Relaxed crystal structures

ZrTi2O3 (P-62m), relaxed in r2SCAN+U:
{"group": "P-62m", "cell": {"a": 5.113, "c": 2.977}, "sites": [["Zr", "1a", 0, 0, 0], ["Ti", "2d", "1/3", "2/3", 0.5], ["O", "3f", 0.4115, 0, 0]]}

TiO (P-6m2), relaxed in r2SCAN+U:
{"group": "P-6m2", "cell": {"a": 2.813, "c": 2.823}, "sites": [["Ti", "1a", 0, 0, 0], ["O", "1d", "1/3", "2/3", 0.5]]}

HfTiO2 (Imm2), relaxed in r2SCAN+U:
{"group": "Imm2", "cell": {"a": 2.916, "b": 5.942, "c": 5.027}, "sites": [["Ti", "2a", 0, 0, 0], ["Hf", "2b", 0, 0.5, 0.0051], ["O", "4d", 0, 0.253, 0.3369]]}
